Relaxed surfaces of TcW3As8 (C2/m)

Miller indices refer to the conventional cell with roughly a = 13.5 Å, b = 3.3 Å, c = 18.1 Å, beta = 96.4°. A slab's termination, or an adsorbate's site, needn't be the most stable one. Unless it was free, the lattice is the bulk crystal's, which may come from another functional.

A (001) slab (32 As, 4 Tc and 12 W atoms), relaxed in RPBE:
48
Lattice="3.3766 0 0 0 13.6361 0 0 0 31.2012" pbc="T T F"
As 1.688 4.914 7.363
As 0 11.732 7.363
As 0 1.666 7.489
As 1.688 8.484 7.489
Tc 0 6.688 8.468
Tc 1.688 13.506 8.468
W 0 3.908 9.23
W 1.688 10.726 9.23
As 1.688 2.018 9.731
As 0 8.836 9.731
As 1.688 5.816 10.179
As 0 12.634 10.179
As 0 4.151 11.936
As 1.688 10.969 11.936
As 1.688 1.237 12.166
As 0 8.055 12.166
W 1.688 6.146 12.855
W 0 12.964 12.855
W 1.688 3.305 13.79
W 0 10.123 13.79
As 0 1.411 14.405
As 1.688 8.229 14.405
As 0 5.303 14.701
As 1.688 12.121 14.701
As 1.688 3.606 16.5
As 0 10.424 16.5
As 0 0.68 16.796
As 1.688 7.498 16.796
W 0 5.604 17.411
W 1.688 12.422 17.411
W 0 2.763 18.346
W 1.688 9.581 18.346
As 1.688 0.854 19.036
As 0 7.672 19.036
As 1.688 4.758 19.266
As 0 11.576 19.266
As 0 3.093 21.022
As 1.688 9.911 21.022
As 1.688 0.073 21.47
As 0 6.891 21.47
W 1.688 5.001 21.971
W 0 11.819 21.971
Tc 1.688 2.221 22.733
Tc 0 9.039 22.733
As 0 0.425 23.712
As 1.688 7.243 23.712
As 0 3.995 23.838
As 1.688 10.813 23.838

A (001) slab with H added as an adsorbate (64 As, 1 H, 8 Tc and 24 W atoms), relaxed in RPBE with the first 72 atoms held:
97
Lattice="6.7532 0 0 0 13.6361 0 0 0 31.2012" pbc="T T F"
As 1.688 4.914 6.113
As 5.065 4.914 6.113
As 0 11.732 6.113
As 3.377 11.732 6.113
As 0 1.666 6.239
As 3.377 1.666 6.239
As 1.688 8.484 6.239
As 5.065 8.484 6.239
Tc 0 6.688 7.218
Tc 3.377 6.688 7.218
Tc 1.688 13.506 7.218
Tc 5.065 13.506 7.218
W 0 3.908 7.98
W 3.377 3.908 7.98
W 1.688 10.726 7.98
W 5.065 10.726 7.98
As 1.688 2.018 8.481
As 5.065 2.018 8.481
As 0 8.836 8.481
As 3.377 8.836 8.481
As 1.688 5.816 8.929
As 5.065 5.816 8.929
As 0 12.634 8.929
As 3.377 12.634 8.929
As 0 4.151 10.686
As 3.377 4.151 10.686
As 1.688 10.969 10.686
As 5.065 10.969 10.686
As 1.688 1.237 10.916
As 5.065 1.237 10.916
As 0 8.055 10.916
As 3.377 8.055 10.916
W 1.688 6.146 11.605
W 5.065 6.146 11.605
W 0 12.964 11.605
W 3.377 12.964 11.605
W 1.688 3.305 12.54
W 5.065 3.305 12.54
W 0 10.123 12.54
W 3.377 10.123 12.54
As 0 1.411 13.155
As 3.377 1.411 13.155
As 1.688 8.229 13.155
As 5.065 8.229 13.155
As 0 5.303 13.451
As 3.377 5.303 13.451
As 1.688 12.121 13.451
As 5.065 12.121 13.451
As 1.688 3.606 15.25
As 5.065 3.606 15.25
As 0 10.424 15.25
As 3.377 10.424 15.25
As 0 0.68 15.546
As 3.377 0.68 15.546
As 1.688 7.498 15.546
As 5.065 7.498 15.546
W 0 5.604 16.161
W 3.377 5.604 16.161
W 1.688 12.422 16.161
W 5.065 12.422 16.161
W 0 2.763 17.096
W 3.377 2.763 17.096
W 1.688 9.581 17.096
W 5.065 9.581 17.096
As 1.688 0.854 17.786
As 5.065 0.854 17.786
As 0 7.672 17.786
As 3.377 7.672 17.786
As 1.688 4.758 18.016
As 5.065 4.758 18.016
As 0 11.576 18.016
As 3.377 11.576 18.016
As 3.39 3.094 19.788
As 6.74 3.094 19.788
As 1.688 9.905 19.764
As 5.065 9.896 19.766
As 1.688 0.073 20.249
As 5.065 0.08 20.246
As 0.007 6.892 20.213
As 3.37 6.892 20.213
W 1.688 4.997 20.727
W 5.065 5.003 20.7
W 3.381 11.808 20.707
W 6.749 11.808 20.707
Tc 5.065 2.23 21.502
Tc 0.006 9.034 21.475
Tc 3.371 9.034 21.475
Tc 1.688 2.219 21.556
As 5.065 7.237 22.446
As 3.415 0.39 22.493
As 6.715 0.39 22.493
As 1.688 7.245 22.46
As 3.381 4.057 22.617
As 6.749 4.057 22.617
As 1.688 10.819 22.575
As 5.065 10.828 22.572
H 1.688 2.102 23.208

A (001) slab with H added as an adsorbate (64 As, 1 H, 8 Tc and 24 W atoms), relaxed in RPBE with the first 72 atoms held:
97
Lattice="6.7532 0 0 0 13.6361 0 0 0 31.2012" pbc="T T F"
As 1.688 4.914 6.113
As 5.065 4.914 6.113
As 0 11.732 6.113
As 3.377 11.732 6.113
As 0 1.666 6.239
As 3.377 1.666 6.239
As 1.688 8.484 6.239
As 5.065 8.484 6.239
Tc 0 6.688 7.218
Tc 3.377 6.688 7.218
Tc 1.688 13.506 7.218
Tc 5.065 13.506 7.218
W 0 3.908 7.98
W 3.377 3.908 7.98
W 1.688 10.726 7.98
W 5.065 10.726 7.98
As 1.688 2.018 8.481
As 5.065 2.018 8.481
As 0 8.836 8.481
As 3.377 8.836 8.481
As 1.688 5.816 8.929
As 5.065 5.816 8.929
As 0 12.634 8.929
As 3.377 12.634 8.929
As 0 4.151 10.686
As 3.377 4.151 10.686
As 1.688 10.969 10.686
As 5.065 10.969 10.686
As 1.688 1.237 10.916
As 5.065 1.237 10.916
As 0 8.055 10.916
As 3.377 8.055 10.916
W 1.688 6.146 11.605
W 5.065 6.146 11.605
W 0 12.964 11.605
W 3.377 12.964 11.605
W 1.688 3.305 12.54
W 5.065 3.305 12.54
W 0 10.123 12.54
W 3.377 10.123 12.54
As 0 1.411 13.155
As 3.377 1.411 13.155
As 1.688 8.229 13.155
As 5.065 8.229 13.155
As 0 5.303 13.451
As 3.377 5.303 13.451
As 1.688 12.121 13.451
As 5.065 12.121 13.451
As 1.688 3.606 15.25
As 5.065 3.606 15.25
As 0 10.424 15.25
As 3.377 10.424 15.25
As 0 0.68 15.546
As 3.377 0.68 15.546
As 1.688 7.498 15.546
As 5.065 7.498 15.546
W 0 5.604 16.161
W 3.377 5.604 16.161
W 1.688 12.422 16.161
W 5.065 12.422 16.161
W 0 2.763 17.096
W 3.377 2.763 17.096
W 1.688 9.581 17.096
W 5.065 9.581 17.096
As 1.688 0.854 17.786
As 5.065 0.854 17.786
As 0 7.672 17.786
As 3.377 7.672 17.786
As 1.688 4.758 18.016
As 5.065 4.758 18.016
As 0 11.576 18.016
As 3.377 11.576 18.016
As 0 3.103 19.736
As 3.377 3.078 19.834
As 1.69 9.925 19.779
As 5.064 9.925 19.779
As 1.705 0.089 20.191
As 5.048 0.089 20.191
As 0 6.902 20.215
As 3.377 6.878 20.228
W 1.655 5 20.715
W 5.099 5 20.715
W 3.377 11.826 20.702
W 0 11.846 20.769
Tc 1.549 2.221 21.481
Tc 5.205 2.221 21.481
Tc 0 9.048 21.482
Tc 3.377 9.044 21.479
As 3.377 0.509 22.402
As 0 0.386 22.496
As 3.377 3.917 22.546
As 1.684 7.248 22.455
As 5.07 7.248 22.455
As 0 4.054 22.645
As 1.692 10.832 22.597
As 5.061 10.832 22.597
H 0 0.087 24.012

A (001) slab with OH added as an adsorbate (64 As, 1 H, 1 O, 8 Tc and 24 W atoms), relaxed in RPBE with the first 72 atoms held:
98
Lattice="6.7532 0 0 0 13.6361 0 0 0 31.2012" pbc="T T F"
As 1.688 4.914 6.113
As 5.065 4.914 6.113
As 0 11.732 6.113
As 3.377 11.732 6.113
As 0 1.666 6.239
As 3.377 1.666 6.239
As 1.688 8.484 6.239
As 5.065 8.484 6.239
Tc 0 6.688 7.218
Tc 3.377 6.688 7.218
Tc 1.688 13.506 7.218
Tc 5.065 13.506 7.218
W 0 3.908 7.98
W 3.377 3.908 7.98
W 1.688 10.726 7.98
W 5.065 10.726 7.98
As 1.688 2.018 8.481
As 5.065 2.018 8.481
As 0 8.836 8.481
As 3.377 8.836 8.481
As 1.688 5.816 8.929
As 5.065 5.816 8.929
As 0 12.634 8.929
As 3.377 12.634 8.929
As 0 4.151 10.686
As 3.377 4.151 10.686
As 1.688 10.969 10.686
As 5.065 10.969 10.686
As 1.688 1.237 10.916
As 5.065 1.237 10.916
As 0 8.055 10.916
As 3.377 8.055 10.916
W 1.688 6.146 11.605
W 5.065 6.146 11.605
W 0 12.964 11.605
W 3.377 12.964 11.605
W 1.688 3.305 12.54
W 5.065 3.305 12.54
W 0 10.123 12.54
W 3.377 10.123 12.54
As 0 1.411 13.155
As 3.377 1.411 13.155
As 1.688 8.229 13.155
As 5.065 8.229 13.155
As 0 5.303 13.451
As 3.377 5.303 13.451
As 1.688 12.121 13.451
As 5.065 12.121 13.451
As 1.688 3.606 15.25
As 5.065 3.606 15.25
As 0 10.424 15.25
As 3.377 10.424 15.25
As 0 0.68 15.546
As 3.377 0.68 15.546
As 1.688 7.498 15.546
As 5.065 7.498 15.546
W 0 5.604 16.161
W 3.377 5.604 16.161
W 1.688 12.422 16.161
W 5.065 12.422 16.161
W 0 2.763 17.096
W 3.377 2.763 17.096
W 1.688 9.581 17.096
W 5.065 9.581 17.096
As 1.688 0.854 17.786
As 5.065 0.854 17.786
As 0 7.672 17.786
As 3.377 7.672 17.786
As 1.688 4.758 18.016
As 5.065 4.758 18.016
As 0 11.576 18.016
As 3.377 11.576 18.016
As 1.688 9.923 19.739
As 0 3.104 19.776
As 3.376 3.104 19.777
As 5.064 9.893 19.826
As 1.688 0.082 20.214
As 5.064 0.064 20.226
As 3.39 6.901 20.2
As 6.739 6.903 20.2
W 5.065 5.004 20.706
W 0.029 11.82 20.713
W 3.347 11.819 20.713
W 1.688 5.017 20.77
Tc 1.688 2.225 21.48
Tc 5.064 2.225 21.479
Tc 0.123 9.045 21.472
Tc 3.251 9.043 21.473
As 5.065 7.317 22.407
As 0.004 0.426 22.456
As 3.372 0.426 22.455
As 1.69 7.214 22.484
As 3.381 3.988 22.601
As 6.748 3.99 22.601
As 5.064 10.758 22.562
As 1.688 10.884 22.633
O 1.701 6.974 24.315
H 1.632 6.018 24.499

A (001) slab (64 As, 8 Tc and 24 W atoms), relaxed in RPBE with the first 72 atoms held:
96
Lattice="6.7532 0 0 0 13.6361 0 0 0 31.2012" pbc="T T F"
As 1.688 4.914 6.113
As 5.065 4.914 6.113
As 0 11.732 6.113
As 3.377 11.732 6.113
As 0 1.666 6.239
As 3.377 1.666 6.239
As 1.688 8.484 6.239
As 5.065 8.484 6.239
Tc 0 6.688 7.218
Tc 3.377 6.688 7.218
Tc 1.688 13.506 7.218
Tc 5.065 13.506 7.218
W 0 3.908 7.98
W 3.377 3.908 7.98
W 1.688 10.726 7.98
W 5.065 10.726 7.98
As 1.688 2.018 8.481
As 5.065 2.018 8.481
As 0 8.836 8.481
As 3.377 8.836 8.481
As 1.688 5.816 8.929
As 5.065 5.816 8.929
As 0 12.634 8.929
As 3.377 12.634 8.929
As 0 4.151 10.686
As 3.377 4.151 10.686
As 1.688 10.969 10.686
As 5.065 10.969 10.686
As 1.688 1.237 10.916
As 5.065 1.237 10.916
As 0 8.055 10.916
As 3.377 8.055 10.916
W 1.688 6.146 11.605
W 5.065 6.146 11.605
W 0 12.964 11.605
W 3.377 12.964 11.605
W 1.688 3.305 12.54
W 5.065 3.305 12.54
W 0 10.123 12.54
W 3.377 10.123 12.54
As 0 1.411 13.155
As 3.377 1.411 13.155
As 1.688 8.229 13.155
As 5.065 8.229 13.155
As 0 5.303 13.451
As 3.377 5.303 13.451
As 1.688 12.121 13.451
As 5.065 12.121 13.451
As 1.688 3.606 15.25
As 5.065 3.606 15.25
As 0 10.424 15.25
As 3.377 10.424 15.25
As 0 0.68 15.546
As 3.377 0.68 15.546
As 1.688 7.498 15.546
As 5.065 7.498 15.546
W 0 5.604 16.161
W 3.377 5.604 16.161
W 1.688 12.422 16.161
W 5.065 12.422 16.161
W 0 2.763 17.096
W 3.377 2.763 17.096
W 1.688 9.581 17.096
W 5.065 9.581 17.096
As 1.688 0.854 17.786
As 5.065 0.854 17.786
As 0 7.672 17.786
As 3.377 7.672 17.786
As 1.688 4.758 18.016
As 5.065 4.758 18.016
As 0 11.576 18.016
As 3.377 11.576 18.016
As 3.378 3.094 19.772
As 6.751 3.094 19.772
As 1.688 9.916 19.756
As 5.065 9.908 19.789
As 1.688 0.074 20.217
As 5.065 0.064 20.225
As 0.005 6.889 20.223
As 3.372 6.889 20.222
W 1.688 4.998 20.719
W 5.065 5.001 20.717
W 0.014 11.818 20.718
W 3.362 11.818 20.718
Tc 1.688 2.22 21.482
Tc 5.065 2.219 21.482
Tc 0.048 9.039 21.483
Tc 3.329 9.039 21.483
As 5.065 7.261 22.447
As 0.001 0.422 22.459
As 3.376 0.422 22.459
As 1.688 7.228 22.473
As 3.38 3.993 22.587
As 6.75 3.993 22.587
As 1.688 10.828 22.599
As 5.065 10.787 22.577
